Relaxed crystal structures

Zr7GeO16 (P1), relaxed in r2SCAN:
{"group": "P1", "cell": {"a": 7.413, "b": 7.408, "c": 10.232, "alpha": 84.51, "beta": 84.4, "gamma": 86.78}, "sites": [["Zr", "1a", 0, 0, 0], ["Zr", "1a", 0.0005, 0.0117, 0.4934], ["Zr", "1a", 0.1716, 0.2569, 0.2199], ["Zr", "1a", 0.19, 0.2435, 0.7341], ["Zr", "1a", 0.205, 0.7263, 0.2271], ["Zr", "1a", 0.2215, 0.7094, 0.7149], ["Zr", "1a", 0.4578, 0.0516, 0.5001], ["Zr", "1a", 0.4922, 0.5013, 0.9907], ["Zr", "1a", 0.6641, 0.7757, 0.2183], ["Zr", "1a", 0.6768, 0.7552, 0.7243], ["Zr", "1a", 0.7044, 0.2338, 0.2294], ["Zr", "1a", 0.7188, 0.2195, 0.723], ["Zr", "1a", 0.9528, 0.5348, 0.4906], ["Zr", "1a", 0.9644, 0.5457, 0.9894], ["Ge", "1a", 0.4885, 0.0526, 0.9868], ["Ge", "1a", 0.5074, 0.5352, 0.482], ["O", "1a", 0.0439, 0.7921, 0.3943], ["O", "1a", 0.0584, 0.7908, 0.8853], ["O", "1a", 0.1188, 0.4749, 0.3297], ["O", "1a", 0.1416, 0.9915, 0.1628], ["O", "1a", 0.1419, 0.465, 0.8334], ["O", "1a", 0.1918, 0.9822, 0.6338], ["O", "1a", 0.2339, 0.5225, 0.0888], ["O", "1a", 0.2466, 0.1046, 0.3901], ["O", "1a", 0.2671, 0.0893, 0.9145], ["O", "1a", 0.2775, 0.5028, 0.5809], ["O", "1a", 0.4211, 0.6762, 0.3365], ["O", "1a", 0.4305, 0.6702, 0.8298], ["O", "1a", 0.4367, 0.2182, 0.1251], ["O", "1a", 0.4557, 0.8216, 0.0867], ["O", "1a", 0.4515, 0.1917, 0.6621], ["O", "1a", 0.4807, 0.7752, 0.5806], ["O", "1a", 0.5399, 0.3168, 0.4045], ["O", "1a", 0.5617, 0.2801, 0.895], ["O", "1a", 0.6323, 0.9617, 0.8465], ["O", "1a", 0.6248, 0.9859, 0.3355], ["O", "1a", 0.6637, 0.502, 0.1371], ["O", "1a", 0.6709, 0.4802, 0.6197], ["O", "1a", 0.7267, 0.0283, 0.0878], ["O", "1a", 0.7346, 0.6101, 0.3887], ["O", "1a", 0.7425, 0.0102, 0.5961], ["O", "1a", 0.7515, 0.5786, 0.8818], ["O", "1a", 0.9132, 0.1921, 0.3443], ["O", "1a", 0.933, 0.7345, 0.1307], ["O", "1a", 0.9366, 0.1653, 0.8373], ["O", "1a", 0.9497, 0.7095, 0.6394], ["O", "1a", 0.9598, 0.2881, 0.093], ["O", "1a", 0.9805, 0.281, 0.5977]]}

Hf7SnO16 (P1), relaxed in r2SCAN:
{"group": "P1", "cell": {"a": 7.411, "b": 7.411, "c": 10.236, "alpha": 83.6, "beta": 83.6, "gamma": 88.19}, "sites": [["Hf", "1a", 0, 0, 0], ["Hf", "1a", 0.0001, 0.0003, 0.4989], ["Hf", "1a", 0.1665, 0.2491, 0.2228], ["Hf", "1a", 0.1713, 0.2472, 0.726], ["Hf", "1a", 0.2047, 0.7121, 0.2229], ["Hf", "1a", 0.2083, 0.7084, 0.7243], ["Hf", "1a", 0.4562, 0.0441, 0.5005], ["Hf", "1a", 0.4984, 0.5015, 0.9978], ["Hf", "1a", 0.6663, 0.7561, 0.2219], ["Hf", "1a", 0.6687, 0.7498, 0.723], ["Hf", "1a", 0.7063, 0.2137, 0.2262], ["Hf", "1a", 0.7109, 0.2106, 0.7204], ["Hf", "1a", 0.9592, 0.5403, 0.4974], ["Hf", "1a", 0.9576, 0.5414, 0.9986], ["Sn", "1a", 0.4692, 0.044, 0.9952], ["Sn", "1a", 0.4992, 0.5123, 0.4949], ["O", "1a", 0.0715, 0.7861, 0.3964], ["O", "1a", 0.072, 0.7858, 0.8957], ["O", "1a", 0.0949, 0.465, 0.3269], ["O", "1a", 0.187, 0.9853, 0.1437], ["O", "1a", 0.0965, 0.4642, 0.8271], ["O", "1a", 0.1979, 0.9835, 0.6377], ["O", "1a", 0.225, 0.509, 0.0856], ["O", "1a", 0.2432, 0.1147, 0.396], ["O", "1a", 0.2456, 0.1121, 0.9004], ["O", "1a", 0.2316, 0.5046, 0.5855], ["O", "1a", 0.4221, 0.6423, 0.3233], ["O", "1a", 0.4233, 0.64, 0.8272], ["O", "1a", 0.4423, 0.2372, 0.1352], ["O", "1a", 0.4624, 0.7754, 0.0847], ["O", "1a", 0.4437, 0.231, 0.643], ["O", "1a", 0.4658, 0.7664, 0.5842], ["O", "1a", 0.5674, 0.2902, 0.3983], ["O", "1a", 0.5744, 0.2892, 0.8936], ["O", "1a", 0.6006, 0.9642, 0.8258], ["O", "1a", 0.5963, 0.9688, 0.3285], ["O", "1a", 0.6936, 0.4885, 0.137], ["O", "1a", 0.6945, 0.4853, 0.6339], ["O", "1a", 0.7233, 0.0106, 0.0859], ["O", "1a", 0.7456, 0.6171, 0.3932], ["O", "1a", 0.7264, 0.0069, 0.5862], ["O", "1a", 0.7449, 0.613, 0.8942], ["O", "1a", 0.9201, 0.1406, 0.3297], ["O", "1a", 0.9402, 0.7405, 0.1363], ["O", "1a", 0.9247, 0.1375, 0.8283], ["O", "1a", 0.9443, 0.7363, 0.6376], ["O", "1a", 0.9629, 0.2688, 0.0873], ["O", "1a", 0.9677, 0.2678, 0.5874]]}

Zr7SiO16 (P1), relaxed in r2SCAN:
{"group": "P1", "cell": {"a": 7.335, "b": 7.427, "c": 10.181, "alpha": 84.62, "beta": 84.78, "gamma": 86.24}, "sites": [["Zr", "1a", 0, 0, 0], ["Zr", "1a", 0.0007, 0.0203, 0.4903], ["Zr", "1a", 0.1728, 0.264, 0.2199], ["Zr", "1a", 0.1944, 0.2393, 0.7416], ["Zr", "1a", 0.2063, 0.7337, 0.2302], ["Zr", "1a", 0.2336, 0.7132, 0.7063], ["Zr", "1a", 0.4622, 0.0579, 0.5006], ["Zr", "1a", 0.4888, 0.4985, 0.9862], ["Zr", "1a", 0.6623, 0.7847, 0.2172], ["Zr", "1a", 0.6825, 0.7689, 0.7311], ["Zr", "1a", 0.7046, 0.2424, 0.2266], ["Zr", "1a", 0.7199, 0.2347, 0.7246], ["Zr", "1a", 0.9484, 0.538, 0.4887], ["Zr", "1a", 0.9711, 0.5508, 0.9832], ["Si", "1a", 0.4922, 0.0588, 0.9887], ["Si", "1a", 0.5152, 0.5296, 0.4703], ["O", "1a", 0.0326, 0.7983, 0.3927], ["O", "1a", 0.0541, 0.7949, 0.8798], ["O", "1a", 0.1238, 0.4825, 0.3299], ["O", "1a", 0.1286, 0.9975, 0.1684], ["O", "1a", 0.1623, 0.4678, 0.8331], ["O", "1a", 0.1908, 0.9873, 0.6328], ["O", "1a", 0.2359, 0.5313, 0.0899], ["O", "1a", 0.2493, 0.1053, 0.388], ["O", "1a", 0.2778, 0.0843, 0.9207], ["O", "1a", 0.3064, 0.5213, 0.5691], ["O", "1a", 0.4225, 0.682, 0.3436], ["O", "1a", 0.4344, 0.6799, 0.8323], ["O", "1a", 0.4331, 0.2143, 0.1207], ["O", "1a", 0.4532, 0.8478, 0.0893], ["O", "1a", 0.4543, 0.1962, 0.6637], ["O", "1a", 0.492, 0.7987, 0.5909], ["O", "1a", 0.5334, 0.3287, 0.4007], ["O", "1a", 0.5579, 0.2709, 0.8993], ["O", "1a", 0.631, 0.9644, 0.8591], ["O", "1a", 0.635, 0.9936, 0.3372], ["O", "1a", 0.6521, 0.5095, 0.1358], ["O", "1a", 0.664, 0.48, 0.6055], ["O", "1a", 0.7241, 0.0388, 0.0857], ["O", "1a", 0.7251, 0.6086, 0.3862], ["O", "1a", 0.7525, 0.0233, 0.6033], ["O", "1a", 0.7556, 0.5616, 0.8741], ["O", "1a", 0.9109, 0.2128, 0.3486], ["O", "1a", 0.9298, 0.7373, 0.1266], ["O", "1a", 0.9389, 0.1732, 0.8415], ["O", "1a", 0.9534, 0.707, 0.639], ["O", "1a", 0.9588, 0.2982, 0.0936], ["O", "1a", 0.9891, 0.2935, 0.6025]]}

Ti7SiO16 (Pc), relaxed in r2SCAN:
{"group": "Pc", "cell": {"a": 7.075, "b": 9.69, "c": 7.045, "beta": 100.85}, "sites": [["Ti", "2a", 0, 0.0019, 0], ["Ti", "2a", 0.0065, 0.4924, 0.0014], ["Ti", "2a", 0.1787, 0.2481, 0.8202], ["Ti", "2a", 0.4912, 0.0123, 0.4744], ["Ti", "2a", 0.496, 0.4925, 0.4867], ["Ti", "2a", 0.6738, 0.2478, 0.8187], ["Ti", "2a", 0.6798, 0.2529, 0.3081], ["Si", "2a", 0.1617, 0.2511, 0.3282], ["O", "2a", 0.0346, 0.414, 0.7387], ["O", "2a", 0.0402, 0.0977, 0.2322], ["O", "2a", 0.1446, 0.171, 0.5659], ["O", "2a", 0.1469, 0.3301, 0.0947], ["O", "2a", 0.2567, 0.0817, 0.9569], ["O", "2a", 0.258, 0.4033, 0.4515], ["O", "2a", 0.3923, 0.1731, 0.3434], ["O", "2a", 0.4136, 0.3368, 0.8471], ["O", "2a", 0.5264, 0.0847, 0.7275], ["O", "2a", 0.5344, 0.4179, 0.2287], ["O", "2a", 0.6408, 0.1637, 0.0742], ["O", "2a", 0.6466, 0.3331, 0.5755], ["O", "2a", 0.7561, 0.0858, 0.4552], ["O", "2a", 0.763, 0.4157, 0.9613], ["O", "2a", 0.9144, 0.1597, 0.8414], ["O", "2a", 0.9284, 0.3298, 0.3458]]}

Hf7SiO16 (Pc), relaxed in r2SCAN:
{"group": "Pc", "cell": {"a": 7.421, "b": 10.138, "c": 7.262, "beta": 96.45}, "sites": [["Hf", "2a", 0, -0.0114, 0], ["Hf", "2a", 0.0151, 0.49, 0.0065], ["Hf", "2a", 0.2112, 0.2422, 0.8007], ["Hf", "2a", 0.4913, 0.0222, 0.4416], ["Hf", "2a", 0.5046, 0.4905, 0.4686], ["Hf", "2a", 0.7041, 0.2408, 0.7774], ["Hf", "2a", 0.7208, 0.2614, 0.254], ["Si", "2a", 0.182, 0.2573, 0.3034], ["O", "2a", 0.0425, 0.3982, 0.7401], ["O", "2a", 0.0412, 0.1212, 0.2183], ["O", "2a", 0.1573, 0.1802, 0.5312], ["O", "2a", 0.1828, 0.3306, 0.075], ["O", "2a", 0.2519, 0.0713, 0.9424], ["O", "2a", 0.2626, 0.4037, 0.4328], ["O", "2a", 0.3976, 0.1855, 0.3058], ["O", "2a", 0.4457, 0.3411, 0.81], ["O", "2a", 0.5141, 0.0939, 0.7039], ["O", "2a", 0.5554, 0.4189, 0.2147], ["O", "2a", 0.6651, 0.1426, 0.0327], ["O", "2a", 0.6891, 0.3445, 0.5365], ["O", "2a", 0.7524, 0.1017, 0.4268], ["O", "2a", 0.7762, 0.3882, 0.9669], ["O", "2a", 0.9364, 0.1294, 0.7868], ["O", "2a", 0.9633, 0.352, 0.3129]]}

Ti7GeO16 (Pc), relaxed in r2SCAN:
{"group": "Pc", "cell": {"a": 7.108, "b": 9.758, "c": 7.108, "beta": 100.94}, "sites": [["Ti", "2a", -0.0039, 0.0023, -0.0033], ["Ti", "2a", 0, 0.4954, 0], ["Ti", "2a", 0.175, 0.2499, 0.8214], ["Ti", "2a", 0.4928, 0.0054, 0.4849], ["Ti", "2a", 0.4974, 0.497, 0.4908], ["Ti", "2a", 0.6713, 0.2489, 0.817], ["Ti", "2a", 0.6713, 0.2501, 0.3121], ["Ge", "2a", 0.1637, 0.2509, 0.3272], ["O", "2a", 0.0309, 0.4146, 0.7363], ["O", "2a", 0.0336, 0.0897, 0.2325], ["O", "2a", 0.1426, 0.1673, 0.574], ["O", "2a", 0.1441, 0.3332, 0.0848], ["O", "2a", 0.2567, 0.0835, 0.9594], ["O", "2a", 0.2585, 0.411, 0.4579], ["O", "2a", 0.405, 0.1688, 0.3464], ["O", "2a", 0.4123, 0.3351, 0.8488], ["O", "2a", 0.5277, 0.0847, 0.7301], ["O", "2a", 0.5313, 0.4166, 0.2309], ["O", "2a", 0.6401, 0.1644, 0.0765], ["O", "2a", 0.6431, 0.3346, 0.5784], ["O", "2a", 0.7563, 0.085, 0.4584], ["O", "2a", 0.7592, 0.4153, 0.9611], ["O", "2a", 0.9118, 0.1624, 0.8459], ["O", "2a", 0.9177, 0.3332, 0.3481]]}
